Relaxed surfaces of Co2Sn3Te3 (R-3)

Miller indices refer to the conventional cell with roughly a = 12.9 Å, c = 7.9 Å. A slab's termination, or an adsorbate's site, needn't be the most stable one. Unless it was free, the lattice is the bulk crystal's, which may come from another functional.

A (02-21) slab (12 Co, 18 Sn and 18 Te atoms), relaxed in r2SCAN with the first 16 atoms held:
48
Lattice="9.1588 0 0 0.0188 9.1588 0 0 0 26.6216" pbc="T T F"
Te 7.686 5.999 11.74
Sn 1.672 6.089 11.719
Te 1.511 3.141 11.765
Sn 7.524 3.051 11.785
Te 4.614 7.657 13.182
Te 1.454 9.14 13.247
Sn 4.622 1.644 13.271
Sn 7.646 0.027 13.402
Co 2.299 2.285 14.042
Co 6.879 2.285 14.042
Co 2.308 6.864 14.042
Co 6.888 6.864 14.042
Sn 6.111 4.543 14.681
Sn 9.135 2.926 14.813
Te 3.163 4.589 14.837
Te 9.162 6.071 14.902
Te 2.966 1.532 7.112
Sn 3.049 7.632 7.105
Te 6.131 7.575 7.128
Sn 5.828 1.225 7.449
Te 0.038 3.101 8.441
Te 6.008 4.576 8.708
Sn 0.072 6.069 8.865
Sn 3.179 4.606 9.089
Co 2.327 6.855 9.411
Co 2.315 2.314 9.476
Co 6.913 2.312 9.455
Co 6.912 6.876 9.477
Sn 1.567 9.128 10.013
Te 7.774 0.024 10.24
Sn 4.589 7.524 10.172
Te 4.573 1.492 10.309
Te 3.134 1.432 16.253
Sn 6.208 1.502 16.279
Sn 2.95 7.625 16.335
Te 6.082 7.728 16.284
Te 0.054 3.016 17.89
Te 6.049 4.543 17.899
Sn 3.104 4.575 18.012
Sn 0.059 6.118 17.974
Co 6.859 6.906 18.446
Co 2.393 2.181 18.453
Co 6.836 2.163 18.55
Co 2.348 6.864 18.543
Sn 1.507 9.086 19.045
Sn 4.554 7.609 19.234
Te 7.77 9.07 19.262
Te 4.567 1.494 19.51

A (02-21) slab (12 Co, 18 Sn and 18 Te atoms), relaxed in r2SCAN:
48
Lattice="9.1588 0 0 0.0188 9.1588 0 0 0 27.993" pbc="T T F"
Sn 3.176 7.624 7.11
Te 6.002 7.838 7.205
Te 0.059 3.075 8.537
Te 6.018 4.567 8.732
Sn 0.041 6.14 8.771
Sn 3.162 4.638 9.026
Co 2.293 6.896 9.357
Co 6.895 6.871 9.441
Co 6.944 2.373 9.507
Co 2.218 2.399 9.607
Sn 1.498 0.016 10.035
Te 4.552 1.518 10.108
Sn 4.578 7.619 10.051
Te 7.737 0.034 10.188
Te 7.681 6.018 11.709
Sn 1.644 6.127 11.666
Sn 7.568 3.09 11.775
Te 1.462 3.165 11.808
Sn 4.622 1.636 13.114
Te 4.613 7.658 13.11
Te 1.462 9.142 13.189
Sn 7.654 0.029 13.313
Co 2.299 2.285 13.997
Co 6.879 2.285 13.997
Co 2.308 6.864 13.997
Co 6.888 6.864 13.997
Sn 6.103 4.541 14.68
Te 3.155 4.587 14.804
Sn 9.135 2.934 14.879
Te 9.163 6.07 14.883
Te 3.137 1.405 16.185
Sn 6.189 1.48 16.218
Sn 2.973 7.602 16.327
Te 6.095 7.711 16.284
Te 6.02 4.536 17.805
Te 0.046 3.052 17.885
Sn 0.039 6.109 17.942
Sn 3.1 4.554 17.958
Co 2.38 2.171 18.386
Co 6.813 2.197 18.486
Co 2.324 6.833 18.636
Co 6.881 6.858 18.552
Sn 1.455 9.091 18.967
Sn 4.576 7.588 19.222
Te 7.739 0.003 19.261
Te 4.539 1.495 19.456
Te 7.774 5.89 20.788
Sn 1.441 6.105 20.883

A (11-20) slab (8 Co, 12 Sn and 12 Te atoms), relaxed in r2SCAN with the first 11 atoms held:
32
Lattice="7.9372 0 0 2.6313 7.4653 0 0 0 26.2476" pbc="T T F"
Co 6.611 1.866 11.433
Co 3.958 5.599 11.433
Te 9.606 6.801 11.387
Te 6.246 4.397 11.48
Te 2.684 3.646 12.483
Sn 4.455 1.287 12.625
Sn 4.483 6.753 13.623
Te 7.903 1.806 13.672
Sn 7.832 5.572 13.677
Co 3.969 0 14.675
Co 1.316 3.733 14.675
Sn 7.094 3.364 7.114
Te 5.289 5.756 7.078
Sn 2.545 1.836 7.548
Co 1.31 3.718 8.269
Co 3.905 0.001 8.389
Te 5.413 1.898 9.097
Sn 3.493 4.577 9.13
Sn 8.047 5.654 9.185
Sn 8.768 2.455 10.289
Te 2.609 0.088 10.478
Sn 6.101 0.68 15.69
Te 2.606 5.664 15.651
Sn 2.767 1.912 15.825
Te 7.887 3.8 16.822
Sn 6.167 6.238 16.789
Co 3.925 5.633 17.684
Co 6.702 1.823 17.752
Te 4.5 3.207 17.834
Te 1.024 0.659 18.06
Sn 9.665 5.193 18.783
Te 5.331 0.04 18.913

A (13-41) slab (16 Co, 24 Sn and 24 Te atoms), relaxed in r2SCAN with the first 24 atoms held:
64
Lattice="9.1588 0 0 4.617 14.4724 0 0 0 27.2765" pbc="T T F"
Sn 3.085 2.765 11.442
Te 6.034 2.898 11.35
Sn 4.593 11.027 11.74
Te 9.18 6.146 11.856
Co 2.327 7.212 12.338
Co 6.907 7.212 12.338
Te 4.633 8.278 12.82
Sn 9.22 3.398 12.936
Sn 10.728 11.66 13.234
Te 7.78 11.527 13.326
Te 7.686 0.438 13.691
Sn 1.672 0.485 13.77
Co 2.318 2.868 13.787
Co 6.897 2.868 13.787
Sn 2.964 5.252 13.805
Te 6.109 5.299 13.883
Te 10.632 8.682 14.248
Sn 7.683 8.549 14.34
Sn 4.575 2.338 14.638
Te 4.62 11.931 14.754
Co 6.925 12.997 15.236
Co 11.505 12.997 15.236
Te 9.231 14.063 15.718
Sn 4.659 9.182 15.834
Sn 4.649 6.114 7.419
Te 3.076 3.297 7.801
Sn 6.252 3.38 8.022
Sn 7.925 7.958 7.983
Te 10.881 8.117 7.951
Co 6.902 5.739 8.067
Co 2.377 5.702 8.203
Sn 9.183 5.134 8.829
Te 4.658 0.359 9.054
Co 2.42 1.475 9.462
Co 6.843 1.469 9.552
Te 9.197 2.396 9.841
Sn 9.244 12.181 10.229
Sn 6.131 5.864 10.369
Te 3.165 5.693 10.518
Te 7.661 9.138 10.705
Sn 12.229 13.855 10.71
Sn 10.842 9.126 10.755
Te 6.147 13.903 10.81
Co 11.477 11.518 10.938
Co 6.973 11.533 11.026
Sn 1.62 2.922 16.161
Te 7.791 2.951 16.166
Sn 7.745 10.983 16.536
Te 3.174 6.304 16.551
Co 11.475 8.665 16.647
Sn 6.192 6.308 16.677
Co 6.945 8.663 16.725
Sn 7.965 0.088 16.847
Te 10.699 11.14 16.915
Te 1.619 0.019 17.195
Sn 9.191 7.897 17.351
Te 4.592 3.203 17.694
Co 2.42 4.467 17.945
Co 6.846 4.36 17.983
Te 9.255 5.257 18.533
Sn 6.091 8.622 19.093
Te 3.072 8.766 19.103
Sn 3.336 5.924 19.753
Te 6.197 5.732 19.994

A (4-3-11) slab (16 Co, 24 Sn and 24 Te atoms), relaxed in r2SCAN with the first 22 atoms held:
64
Lattice="9.1588 0 0 4.617 14.4724 0 0 0 25.9224" pbc="T T F"
Co 2.299 5.796 10.972
Co 6.879 5.796 10.972
Sn 4.556 6.16 11.906
Te 9.194 11.165 11.856
Te 1.492 1.544 11.981
Sn 7.506 1.453 11.972
Sn 10.691 7.736 12.293
Co 6.888 10.14 12.421
Co 11.467 10.14 12.421
Te 6.034 12.55 12.387
Te 7.742 7.73 12.455
Sn 12.244 12.545 12.549
Te 7.667 4.264 12.861
Sn 1.653 4.355 12.871
Sn 9.22 14.12 12.936
Te 4.582 9.116 12.986
Co 2.28 0.012 13.87
Co 6.86 0.012 13.87
Sn 9.116 0.376 14.804
Te 4.595 5.38 14.754
Sn 7.524 10.141 14.87
Te 10.67 10.232 14.879
Sn 4.588 11.46 7.439
Co 6.86 11.583 8.214
Co 11.53 11.656 8.423
Te 9.216 2.506 8.861
Sn 3.116 7.127 8.964
Te 6.172 7.257 9.005
Sn 9.16 12.072 9.054
Sn 6.162 13.578 9.423
Te 5.991 3.845 9.54
Co 6.949 1.542 9.596
Te 12.354 13.613 9.566
Co 2.233 1.502 9.669
Te 4.562 0.51 9.926
Sn 3.157 3.776 9.896
Te 12.182 9.943 9.974
Sn 6.219 10.005 9.966
Sn 9.208 5.265 10.156
Te 3.166 1.971 15.246
Sn 6.153 1.932 15.274
Co 2.291 4.343 15.299
Co 6.883 4.368 15.329
Te 10.574 6.73 15.291
Sn 7.652 6.763 15.463
Te 7.72 12.99 15.698
Sn 10.792 13.042 15.738
Sn 4.559 8.295 15.807
Te 9.176 3.285 16.044
Co 11.425 8.635 16.794
Co 6.83 8.72 16.791
Sn 9.095 9.263 17.618
Sn 3.187 4.3 17.691
Te 4.588 13.899 17.674
Te 6.187 4.402 17.787
Sn 5.95 10.751 17.852
Co 6.914 13.025 17.986
Sn 3.144 1.008 18.057
Co 11.372 12.867 18.073
Te 6.039 0.823 18.151
Te 12.295 10.548 18.329
Sn 5.907 7.179 18.479
Te 2.967 7.092 18.734
Te 9.087 11.985 18.846

A (02-21) slab (24 Co, 36 Sn and 36 Te atoms), relaxed in r2SCAN:
96
Lattice="9.1588 0 0 0.0376 18.3176 0 0 0 28.0838" pbc="T T F"
Te 2.929 1.557 7.107
Te 6.134 16.749 7.123
Sn 3.056 16.824 7.115
Sn 5.789 1.254 7.451
Te 0.013 3.125 8.455
Te 0.068 12.206 8.564
Te 6.004 4.685 8.798
Te 6.013 13.703 8.772
Sn 0.074 15.247 8.83
Sn 0.067 6.09 8.871
Sn 3.114 4.654 9.06
Sn 3.161 13.753 9.062
Co 6.897 2.361 9.434
Co 2.322 16.018 9.397
Co 2.289 2.331 9.47
Co 6.96 11.523 9.549
Co 6.917 16.026 9.454
Co 2.266 6.857 9.552
Co 2.231 11.533 9.64
Co 6.928 6.815 9.66
Sn 1.566 18.297 9.997
Sn 4.559 7.589 10.066
Sn 1.527 9.146 10.062
Te 4.569 10.668 10.146
Sn 4.589 16.685 10.143
Te 7.749 0.043 10.215
Te 7.746 9.163 10.206
Te 4.55 1.524 10.302
Te 7.705 15.17 11.74
Sn 1.658 15.268 11.709
Sn 7.533 3.047 11.777
Te 1.481 3.137 11.769
Te 7.705 5.989 11.826
Sn 1.65 6.102 11.767
Sn 7.595 12.227 11.816
Te 1.481 12.306 11.842
Te 4.619 7.642 13.108
Te 4.624 16.81 13.141
Te 1.466 9.146 13.237
Sn 4.64 10.804 13.152
Te 1.477 18.3 13.219
Sn 4.625 1.621 13.293
Sn 7.665 0.03 13.38
Sn 7.679 9.188 13.374
Co 2.299 2.285 14.042
Co 6.879 2.285 14.042
Co 2.318 11.444 14.042
Co 6.897 11.444 14.042
Co 2.319 16.023 14.022
Co 6.907 16.024 14.017
Co 2.317 6.864 14.061
Co 6.888 6.864 14.067
Sn 6.092 4.54 14.704
Sn 6.116 13.7 14.71
Sn 9.132 2.949 14.791
Te 3.17 13.742 14.846
Te 3.159 4.587 14.865
Te 0.012 6.077 14.943
Sn 9.155 12.083 14.931
Te 9.176 15.245 14.976
Te 3.155 10.582 16.241
Te 3.118 1.433 16.315
Sn 6.224 1.523 16.307
Te 6.09 7.717 16.344
Sn 6.199 10.661 16.268
Sn 2.986 16.785 16.317
Te 6.09 16.898 16.258
Sn 2.978 7.62 16.375
Te 0.048 3.046 17.782
Te 6.008 4.527 17.869
Sn 0.047 6.203 17.94
Te 0.066 12.22 17.937
Te 6.049 13.725 17.878
Sn 3.109 13.742 18.022
Sn 0.077 15.299 18.018
Sn 3.07 4.591 18.087
Co 2.405 11.354 18.444
Co 6.867 16.072 18.423
Co 6.835 11.365 18.535
Co 2.37 16.031 18.532
Co 2.309 2.239 18.614
Co 6.86 2.209 18.649
Co 6.877 6.862 18.63
Co 2.314 6.87 18.687
Sn 1.474 9.135 19.022
Sn 1.522 18.234 19.024
Sn 4.569 16.798 19.213
Sn 4.561 7.641 19.253
Te 7.782 9.184 19.311
Te 7.791 18.203 19.286
Te 4.568 10.681 19.52
Te 4.585 1.445 19.629
Sn 7.968 3.316 20.633
Te 1.67 3.013 20.977
Sn 1.579 6.063 20.969
Te 7.66 6.139 20.961
